Relaxed structures: AlGeTe3

In AlGeTe3, every Ge atom was replaced by Sn or Pb. Each began in the structure of AlGeTe3, and the atoms and the lattice relaxed within its symmetry.

AlGeTe3 (P-31m), relaxed in r2SCAN+D3(BJ) (VASP):
{"group": "P-31m", "cell": {"a": 6.925, "c": 7.161}, "sites": [["Al", "2c", "1/3", "2/3", 0], ["Ge", "2e", 0, 0, 0.1663], ["Te", "6k", 0, 0.3628, 0.2469]]}

AlSnTe3 (P-31m), relaxed in r2SCAN+D3(BJ) (VASP):
{"group": "P-31m", "cell": {"a": 7.127, "c": 7.326}, "sites": [["Al", "2c", "1/3", "2/3", 0], ["Sn", "2e", 0, 0, 0.1863], ["Te", "6k", 0, 0.3832, 0.2426]]}

AlSnTe3 (P-31m), relaxed in rev-vdW-DF2 (VASP):
{"group": "P-31m", "cell": {"a": 7.165, "c": 7.286}, "sites": [["Al", "2c", "1/3", "2/3", 0], ["Sn", "2e", 0, 0, 0.1896], ["Te", "6k", 0, 0.3858, 0.2462]]}

AlPbTe3 (P-31m), unstable to distortion according to a learned potential, relaxed in r2SCAN+D3(BJ) (VASP):
{"group": "P-31m", "cell": {"a": 7.403, "c": 6.627}, "sites": [["Al", "2c", "1/3", "2/3", 0], ["Pb", "2e", 0, 0, 0.2476], ["Te", "6k", 0, 0.4024, 0.2482]]}

AlPbTe3 (P-31m), unstable to distortion according to a learned potential, relaxed in rev-vdW-DF2 (VASP):
{"group": "P-31m", "cell": {"a": 7.45, "c": 6.622}, "sites": [["Al", "2c", "1/3", "2/3", 0], ["Pb", "2e", 0, 0, 0.2483], ["Te", "6k", 0, 0.406, 0.252]]}

AlSnTe3 (P-31m), held on the lattice of AlGeTe3, relaxed in r2SCAN+D3(BJ) (VASP):
{"group": "P-31m", "cell": {"a": 6.925, "c": 7.161}, "sites": [["Al", "2c", "1/3", "2/3", 0], ["Sn", "2e", 0, 0, 0.1894], ["Te", "6k", 0, 0.3875, 0.2513]]}

AlSnTe3 (P-31m), held on the lattice of AlGeTe3, relaxed in rev-vdW-DF2 (VASP):
{"group": "P-31m", "cell": {"a": 6.969, "c": 7.12}, "sites": [["Al", "2c", "1/3", "2/3", 0], ["Sn", "2e", 0, 0, 0.1926], ["Te", "6k", 0, 0.3897, 0.2549]]}
